Relaxed crystal structures

Sc4AsSe3 (I4/mmm), relaxed in r2SCAN:
{"group": "I4/mmm", "cell": {"a": 5.459, "c": 10.963}, "sites": [["Sc", "4c", 0, 0.5, 0], ["Sc", "4e", 0, 0, 0.2395], ["As", "2a", 0, 0, 0], ["Se", "2b", 0, 0, 0.5], ["Se", "4d", 0, 0.5, 0.25]]}

Sc5As2Se2 (Cmce), relaxed in r2SCAN:
{"group": "Cmce", "cell": {"a": 13.522, "b": 7.227, "c": 7.246}, "sites": [["Sc", "4a", 0, 0, 0], ["Sc", "16g", 0.1325, 0.1553, 0.3452], ["As", "8f", 0, 0.1481, 0.6461], ["Se", "8d", 0.2002, 0, 0]]}

As5Se8 (F-43m), relaxed in r2SCAN:
{"group": "F-43m", "cell": {"a": 11.112}, "sites": [["As", "4a", 0, 0, 0], ["As", "16e", 0.3862, 0.3862, 0.3862], ["Se", "16e", 0.1266, 0.1266, 0.1266], ["Se", "16e", 0.6173, 0.6173, 0.6173]]}
